Relaxed crystal structures

Mg4InPSe4 (I4/mmm), relaxed in r2SCAN+rVV10:
{"group": "I4/mmm", "cell": {"a": 3.761, "c": 34.029}, "sites": [["Mg", "4e", 0, 0, 0.2832], ["Mg", "4e", 0, 0, 0.4241], ["In", "2a", 0, 0, 0], ["P", "2b", 0, 0, 0.5], ["Se", "4e", 0, 0, 0.0866], ["Se", "4e", 0, 0, 0.205]]}

Mg4InPSe4 (P3m1), relaxed in r2SCAN+rVV10:
{"group": "P3m1", "cell": {"a": 3.918, "c": 16.115}, "sites": [["P", "1a", 0, 0, 0], ["In", "1b", "1/3", "2/3", 0.0747], ["Se", "1b", "1/3", "2/3", 0.231], ["Mg", "1c", "2/3", "1/3", 0.3121], ["Se", "1a", 0, 0, 0.4165], ["Mg", "1b", "1/3", "2/3", 0.5077], ["Se", "1c", "2/3", "1/3", 0.6105], ["Mg", "1a", 0, 0, 0.7018], ["Se", "1b", "1/3", "2/3", 0.8045], ["Mg", "1c", "2/3", "1/3", 0.8955]]}

Mg4InPSe4 (P63mc), relaxed in r2SCAN+rVV10:
{"group": "P6_3mc", "cell": {"a": 4.194, "c": 34.16}, "sites": [["In", "2b", "1/3", "2/3", 0], ["Mg", "2b", "1/3", "2/3", 0.2034], ["Mg", "2b", "1/3", "2/3", 0.4034], ["Mg", "2b", "1/3", "2/3", 0.6034], ["Mg", "2b", "1/3", "2/3", 0.8034], ["Se", "2b", "1/3", "2/3", 0.0791], ["Se", "2b", "1/3", "2/3", 0.2783], ["P", "2b", "1/3", "2/3", 0.4781], ["Se", "2b", "1/3", "2/3", 0.6784], ["Se", "2b", "1/3", "2/3", 0.8783]]}

Mg4InPSe4 (Pmc21), relaxed in r2SCAN+rVV10:
{"group": "Pmc2_1", "cell": {"a": 4.189, "b": 72.809, "c": 6.806}, "sites": [["In", "2b", 0.5, 0.0164, 0.4991], ["P", "2b", 0.5, 0.0166, 0.8745], ["In", "2a", 0, 0.0328, 0], ["P", "2a", 0, 0.0326, 0.3751], ["In", "2a", 0, 0.0658, 0.4955], ["P", "2a", 0, 0.0658, 0.873], ["In", "2b", 0.5, 0.0806, 0.0137], ["P", "2b", 0.5, 0.0826, 0.383], ["Mg", "2b", 0.5, 0.1152, 0.4998], ["Se", "2b", 0.5, 0.1154, 0.8813], ["Mg", "2a", 0, 0.1321, 0.0084], ["Se", "2a", 0, 0.1326, 0.3845], ["Mg", "2a", 0, 0.1658, 0.5058], ["Se", "2a", 0, 0.1654, 0.884], ["Mg", "2b", 0.5, 0.1823, 0.006], ["Se", "2b", 0.5, 0.1826, 0.3839], ["Mg", "2b", 0.5, 0.2159, 0.5059], ["Se", "2b", 0.5, 0.2157, 0.884], ["Mg", "2a", 0, 0.2325, 0.0058], ["Se", "2a", 0, 0.2327, 0.3838], ["Mg", "2a", 0, 0.266, 0.5058], ["Se", "2a", 0, 0.2659, 0.8839], ["Mg", "2b", 0.5, 0.2827, 0.0058], ["Se", "2b", 0.5, 0.2828, 0.3838], ["Mg", "2b", 0.5, 0.3162, 0.5058], ["Se", "2b", 0.5, 0.316, 0.8838], ["Mg", "2a", 0, 0.3328, 0.0057], ["Se", "2a", 0, 0.333, 0.3837], ["Mg", "2a", 0, 0.3663, 0.5057], ["Se", "2a", 0, 0.3662, 0.8837], ["Mg", "2b", 0.5, 0.383, 0.0057], ["Se", "2b", 0.5, 0.3831, 0.3837], ["Mg", "2b", 0.5, 0.4164, 0.5057], ["Se", "2b", 0.5, 0.4163, 0.8837], ["Mg", "2a", 0, 0.4331, 0.0057], ["Se", "2a", 0, 0.4332, 0.3837], ["Mg", "2a", 0, 0.4666, 0.5056], ["Se", "2a", 0, 0.4665, 0.8837], ["Mg", "2b", 0.5, 0.4833, 0.0056], ["Se", "2b", 0.5, 0.4834, 0.3836]]}

Mg4InPSe4 (P3m1), relaxed in r2SCAN+rVV10:
{"group": "P3m1", "cell": {"a": 3.926, "c": 128.134}, "sites": [["P", "1a", 0, 0, 0], ["In", "1b", "1/3", "2/3", 0.0095], ["P", "1b", "1/3", "2/3", 0.0291], ["In", "1c", "2/3", "1/3", 0.037], ["P", "1c", "2/3", "1/3", 0.0566], ["In", "1a", 0, 0, 0.0645], ["P", "1a", 0, 0, 0.0841], ["In", "1b", "1/3", "2/3", 0.092], ["P", "1b", "1/3", "2/3", 0.1116], ["In", "1c", "2/3", "1/3", 0.1195], ["P", "1c", "2/3", "1/3", 0.1391], ["In", "1a", 0, 0, 0.1471], ["P", "1a", 0, 0, 0.1666], ["In", "1b", "1/3", "2/3", 0.1746], ["P", "1b", "1/3", "2/3", 0.1941], ["In", "1c", "2/3", "1/3", 0.2022], ["Se", "1c", "2/3", "1/3", 0.2219], ["Mg", "1a", 0, 0, 0.2325], ["Se", "1b", "1/3", "2/3", 0.2452], ["Mg", "1c", "2/3", "1/3", 0.2571], ["Se", "1a", 0, 0, 0.2695], ["Mg", "1b", "1/3", "2/3", 0.2815], ["Se", "1c", "2/3", "1/3", 0.2938], ["Mg", "1a", 0, 0, 0.3058], ["Se", "1b", "1/3", "2/3", 0.3182], ["Mg", "1c", "2/3", "1/3", 0.3301], ["Se", "1a", 0, 0, 0.3425], ["Mg", "1b", "1/3", "2/3", 0.3545], ["Se", "1c", "2/3", "1/3", 0.3668], ["Mg", "1a", 0, 0, 0.3788], ["Se", "1b", "1/3", "2/3", 0.3912], ["Mg", "1c", "2/3", "1/3", 0.4031], ["Se", "1a", 0, 0, 0.4155], ["Mg", "1b", "1/3", "2/3", 0.4274], ["Se", "1c", "2/3", "1/3", 0.4398], ["Mg", "1a", 0, 0, 0.4518], ["Se", "1b", "1/3", "2/3", 0.4641], ["Mg", "1c", "2/3", "1/3", 0.4761], ["Se", "1a", 0, 0, 0.4885], ["Mg", "1b", "1/3", "2/3", 0.5004], ["Se", "1c", "2/3", "1/3", 0.5128], ["Mg", "1a", 0, 0, 0.5248], ["Se", "1b", "1/3", "2/3", 0.5371], ["Mg", "1c", "2/3", "1/3", 0.5491], ["Se", "1a", 0, 0, 0.5615], ["Mg", "1b", "1/3", "2/3", 0.5734], ["Se", "1c", "2/3", "1/3", 0.5858], ["Mg", "1a", 0, 0, 0.5978], ["Se", "1b", "1/3", "2/3", 0.6101], ["Mg", "1c", "2/3", "1/3", 0.6221], ["Se", "1a", 0, 0, 0.6345], ["Mg", "1b", "1/3", "2/3", 0.6464], ["Se", "1c", "2/3", "1/3", 0.6588], ["Mg", "1a", 0, 0, 0.6708], ["Se", "1b", "1/3", "2/3", 0.6831], ["Mg", "1c", "2/3", "1/3", 0.6951], ["Se", "1a", 0, 0, 0.7075], ["Mg", "1b", "1/3", "2/3", 0.7195], ["Se", "1c", "2/3", "1/3", 0.7318], ["Mg", "1a", 0, 0, 0.7438], ["Se", "1b", "1/3", "2/3", 0.7562], ["Mg", "1c", "2/3", "1/3", 0.7682], ["Se", "1a", 0, 0, 0.7805], ["Mg", "1b", "1/3", "2/3", 0.7925], ["Se", "1c", "2/3", "1/3", 0.8049], ["Mg", "1a", 0, 0, 0.8169], ["Se", "1b", "1/3", "2/3", 0.8292], ["Mg", "1c", "2/3", "1/3", 0.8412], ["Se", "1a", 0, 0, 0.8536], ["Mg", "1b", "1/3", "2/3", 0.8656], ["Se", "1c", "2/3", "1/3", 0.878], ["Mg", "1a", 0, 0, 0.8899], ["Se", "1b", "1/3", "2/3", 0.9023], ["Mg", "1c", "2/3", "1/3", 0.9143], ["Se", "1a", 0, 0, 0.9267], ["Mg", "1b", "1/3", "2/3", 0.9387], ["Se", "1c", "2/3", "1/3", 0.951], ["Mg", "1a", 0, 0, 0.963], ["Se", "1b", "1/3", "2/3", 0.9754], ["Mg", "1c", "2/3", "1/3", 0.9872]]}

Mg4InPSe4 (Cmc21), relaxed in r2SCAN+rVV10:
{"group": "Cmc2_1", "cell": {"a": 21.088, "b": 7.264, "c": 6.815}, "sites": [["In", "4a", 0, 0.3575, 0.005], ["P", "4a", 0, 0.3237, 0.3698], ["Mg", "8b", 0.1998, 0.3365, -0.0082], ["Se", "8b", 0.2007, 0.3302, 0.3689], ["Mg", "8b", 0.4012, 0.33, -0.0127], ["Se", "8b", 0.4002, 0.3314, 0.368]]}

Mg4InPSe4 (P3m1), relaxed in r2SCAN+rVV10:
{"group": "P3m1", "cell": {"a": 4.193, "c": 136.384}, "sites": [["P", "1a", 0, 0, 0], ["In", "1b", "1/3", "2/3", 0.0061], ["P", "1b", "1/3", "2/3", 0.0251], ["In", "1c", "2/3", "1/3", 0.031], ["P", "1c", "2/3", "1/3", 0.05], ["In", "1a", 0, 0, 0.0558], ["P", "1a", 0, 0, 0.0748], ["In", "1b", "1/3", "2/3", 0.0806], ["P", "1b", "1/3", "2/3", 0.0996], ["In", "1c", "2/3", "1/3", 0.1054], ["P", "1c", "2/3", "1/3", 0.1244], ["In", "1a", 0, 0, 0.1302], ["P", "1a", 0, 0, 0.1492], ["In", "1b", "1/3", "2/3", 0.155], ["P", "1b", "1/3", "2/3", 0.1741], ["In", "1a", 0, 0, 0.1794], ["Se", "1a", 0, 0, 0.1993], ["Mg", "1b", "1/3", "2/3", 0.2054], ["Se", "1b", "1/3", "2/3", 0.2242], ["Mg", "1a", 0, 0, 0.2305], ["Se", "1a", 0, 0, 0.2493], ["Mg", "1b", "1/3", "2/3", 0.2555], ["Se", "1b", "1/3", "2/3", 0.2743], ["Mg", "1a", 0, 0, 0.2805], ["Se", "1a", 0, 0, 0.2993], ["Mg", "1b", "1/3", "2/3", 0.3056], ["Se", "1b", "1/3", "2/3", 0.3243], ["Mg", "1a", 0, 0, 0.3306], ["Se", "1a", 0, 0, 0.3494], ["Mg", "1b", "1/3", "2/3", 0.3556], ["Se", "1b", "1/3", "2/3", 0.3744], ["Mg", "1a", 0, 0, 0.3806], ["Se", "1a", 0, 0, 0.3994], ["Mg", "1b", "1/3", "2/3", 0.4057], ["Se", "1b", "1/3", "2/3", 0.4244], ["Mg", "1a", 0, 0, 0.4307], ["Se", "1a", 0, 0, 0.4495], ["Mg", "1b", "1/3", "2/3", 0.4557], ["Se", "1b", "1/3", "2/3", 0.4745], ["Mg", "1a", 0, 0, 0.4807], ["Se", "1a", 0, 0, 0.4995], ["Mg", "1b", "1/3", "2/3", 0.5057], ["Se", "1b", "1/3", "2/3", 0.5245], ["Mg", "1a", 0, 0, 0.5308], ["Se", "1a", 0, 0, 0.5495], ["Mg", "1b", "1/3", "2/3", 0.5558], ["Se", "1b", "1/3", "2/3", 0.5746], ["Mg", "1a", 0, 0, 0.5808], ["Se", "1a", 0, 0, 0.5996], ["Mg", "1b", "1/3", "2/3", 0.6058], ["Se", "1b", "1/3", "2/3", 0.6246], ["Mg", "1a", 0, 0, 0.6308], ["Se", "1a", 0, 0, 0.6496], ["Mg", "1b", "1/3", "2/3", 0.6558], ["Se", "1b", "1/3", "2/3", 0.6746], ["Mg", "1a", 0, 0, 0.6809], ["Se", "1a", 0, 0, 0.6997], ["Mg", "1b", "1/3", "2/3", 0.7059], ["Se", "1b", "1/3", "2/3", 0.7247], ["Mg", "1a", 0, 0, 0.7309], ["Se", "1a", 0, 0, 0.7497], ["Mg", "1b", "1/3", "2/3", 0.7559], ["Se", "1b", "1/3", "2/3", 0.7747], ["Mg", "1a", 0, 0, 0.781], ["Se", "1a", 0, 0, 0.7997], ["Mg", "1b", "1/3", "2/3", 0.806], ["Se", "1b", "1/3", "2/3", 0.8248], ["Mg", "1a", 0, 0, 0.831], ["Se", "1a", 0, 0, 0.8498], ["Mg", "1b", "1/3", "2/3", 0.8561], ["Se", "1b", "1/3", "2/3", 0.8748], ["Mg", "1a", 0, 0, 0.8811], ["Se", "1a", 0, 0, 0.8999], ["Mg", "1b", "1/3", "2/3", 0.9061], ["Se", "1b", "1/3", "2/3", 0.9249], ["Mg", "1a", 0, 0, 0.9312], ["Se", "1a", 0, 0, 0.9499], ["Mg", "1b", "1/3", "2/3", 0.9562], ["Se", "1b", "1/3", "2/3", 0.975], ["Mg", "1a", 0, 0, 0.9813]]}

Mg4InPSe4 (Pmn21), relaxed in r2SCAN+rVV10:
{"group": "Pmn2_1", "cell": {"a": 3.925, "b": 78.95, "c": 5.523}, "sites": [["P", "2a", 0, 0.0134, -0.0065], ["In", "2a", 0, -0.0144, 0.7671], ["P", "2a", 0, -0.0422, -0.0089], ["In", "2a", 0, 0.0409, 0.7645], ["P", "2a", 0, 0.0683, 0], ["In", "2a", 0, -0.0707, 0.7741], ["P", "2a", 0, -0.0995, -0.0314], ["In", "2a", 0, 0.0945, 0.7545], ["Se", "2a", 0, 0.1254, 0.942], ["Mg", "2a", 0, 0.1254, 0.4154], ["Se", "2a", 0, -0.1488, 0.9326], ["Mg", "2a", 0, -0.1481, 0.4278], ["Se", "2a", 0, 0.1727, 0.9323], ["Mg", "2a", 0, 0.1731, 0.432], ["Se", "2a", 0, -0.1971, 0.9321], ["Mg", "2a", 0, -0.1969, 0.4321], ["Se", "2a", 0, 0.2212, 0.9321], ["Mg", "2a", 0, 0.2214, 0.4321], ["Se", "2a", 0, -0.2456, 0.932], ["Mg", "2a", 0, -0.2454, 0.4322], ["Se", "2a", 0, 0.2697, 0.932], ["Mg", "2a", 0, 0.2698, 0.4321], ["Se", "2a", 0, -0.294, 0.932], ["Mg", "2a", 0, -0.294, 0.4321], ["Se", "2a", 0, 0.3182, 0.932], ["Mg", "2a", 0, 0.3182, 0.432], ["Se", "2a", 0, -0.3425, 0.932], ["Mg", "2a", 0, -0.3425, 0.432], ["Se", "2a", 0, 0.3667, 0.9319], ["Mg", "2a", 0, 0.3667, 0.4319], ["Se", "2a", 0, -0.3909, 0.9319], ["Mg", "2a", 0, -0.3909, 0.4319], ["Se", "2a", 0, 0.4152, 0.9319], ["Mg", "2a", 0, 0.4152, 0.4319], ["Se", "2a", 0, -0.4394, 0.9319], ["Mg", "2a", 0, -0.4394, 0.4319], ["Se", "2a", 0, 0.4636, 0.9319], ["Mg", "2a", 0, 0.4636, 0.4319], ["Se", "2a", 0, -0.4879, 0.9319], ["Mg", "2a", 0, -0.4879, 0.4319]]}

Mg4InPSe4 (Pmn21), relaxed in r2SCAN+rVV10:
{"group": "Pmn2_1", "cell": {"a": 4.183, "b": 83.816, "c": 5.918}, "sites": [["P", "2a", 0, 0.0123, 0.0091], ["In", "2a", 0, -0.0124, 0.7575], ["P", "2a", 0, -0.0372, 0.0086], ["In", "2a", 0, 0.037, 0.7574], ["P", "2a", 0, 0.0617, 0.0105], ["In", "2a", 0, -0.0621, 0.7594], ["P", "2a", 0, -0.0872, 0], ["In", "2a", 0, 0.0853, 0.7402], ["Se", "2a", 0, 0.1118, -0.0057], ["Mg", "2a", 0, -0.1114, 0.7492], ["Se", "2a", 0, -0.1369, -0.0101], ["Mg", "2a", 0, 0.1368, 0.7395], ["Se", "2a", 0, 0.1618, -0.0102], ["Mg", "2a", 0, -0.1619, 0.7404], ["Se", "2a", 0, -0.1869, -0.01], ["Mg", "2a", 0, 0.1869, 0.7407], ["Se", "2a", 0, 0.2119, -0.01], ["Mg", "2a", 0, -0.212, 0.7407], ["Se", "2a", 0, -0.237, -0.0098], ["Mg", "2a", 0, 0.237, 0.7409], ["Se", "2a", 0, 0.262, -0.0098], ["Mg", "2a", 0, -0.262, 0.741], ["Se", "2a", 0, -0.2871, -0.0097], ["Mg", "2a", 0, 0.2871, 0.741], ["Se", "2a", 0, 0.3121, -0.0097], ["Mg", "2a", 0, -0.3121, 0.7411], ["Se", "2a", 0, -0.3372, -0.0096], ["Mg", "2a", 0, 0.3372, 0.7411], ["Se", "2a", 0, 0.3622, -0.0096], ["Mg", "2a", 0, -0.3622, 0.7412], ["Se", "2a", 0, -0.3873, -0.0096], ["Mg", "2a", 0, 0.3873, 0.7412], ["Se", "2a", 0, 0.4123, -0.0095], ["Mg", "2a", 0, -0.4123, 0.7412], ["Se", "2a", 0, -0.4374, -0.0095], ["Mg", "2a", 0, 0.4374, 0.7412], ["Se", "2a", 0, 0.4624, -0.0095], ["Mg", "2a", 0, -0.4624, 0.7412], ["Se", "2a", 0, -0.4875, -0.0095], ["Mg", "2a", 0, 0.4875, 0.7412]]}

Mg4InPSe4 (Pmc21), relaxed in r2SCAN+rVV10:
{"group": "Pmc2_1", "cell": {"a": 4.188, "b": 36.436, "c": 6.808}, "sites": [["Mg", "2a", 0, 0.0335, -0.0001], ["Mg", "2a", 0, 0.1669, 0.4998], ["Mg", "2a", 0, 0.2341, 0.9998], ["Mg", "2a", 0, 0.3681, 0.5059], ["Mg", "2b", 0.5, 0.0667, 0.4999], ["Mg", "2b", 0.5, 0.1337, 0.9999], ["Mg", "2b", 0.5, 0.267, 0.5], ["Mg", "2b", 0.5, 0.3343, 0.9974], ["In", "2a", 0, 0.4373, 0.9926], ["In", "2b", 0.5, 0.4668, 0.5098], ["P", "2a", 0, 0.4334, 0.6232], ["P", "2b", 0.5, 0.4668, 0.1326], ["Se", "2a", 0, 0.0331, 0.622], ["Se", "2a", 0, 0.1674, 0.1219], ["Se", "2a", 0, 0.2334, 0.6219], ["Se", "2a", 0, 0.3677, 0.1245], ["Se", "2b", 0.5, 0.0671, 0.122], ["Se", "2b", 0.5, 0.1333, 0.622], ["Se", "2b", 0.5, 0.2678, 0.1219], ["Se", "2b", 0.5, 0.3335, 0.6214]]}
